Relaxed crystal structures

PrAsO3 (P21/m), relaxed in r2SCAN+rVV10:
{"group": "P2_1/m", "cell": {"a": 4.398, "b": 5.252, "c": 6.114, "beta": 105.1}, "sites": [["Pr", "2e", 0.1638, 0.25, 0.2948], ["As", "2e", 0.4196, 0.25, 0.8541], ["O", "2e", 0.8284, 0.25, 0.8783], ["O", "4f", 0.305, 0.001, 0.6568]]}

PrAsO3 (P21/c), relaxed in r2SCAN+rVV10:
{"group": "P2_1/n", "cell": {"a": 6.326, "b": 6.959, "c": 6.671, "beta": 99.29}, "sites": [["Pr", "4e", 0.2761, 0.1455, 0.1336], ["As", "4e", 0.2427, 0.1724, 0.6173], ["O", "4e", 0.2328, -0.0192, 0.447], ["O", "4e", 0.3922, 0.3258, 0.4754], ["O", "4e", 0.4452, 0.1087, 0.819]]}
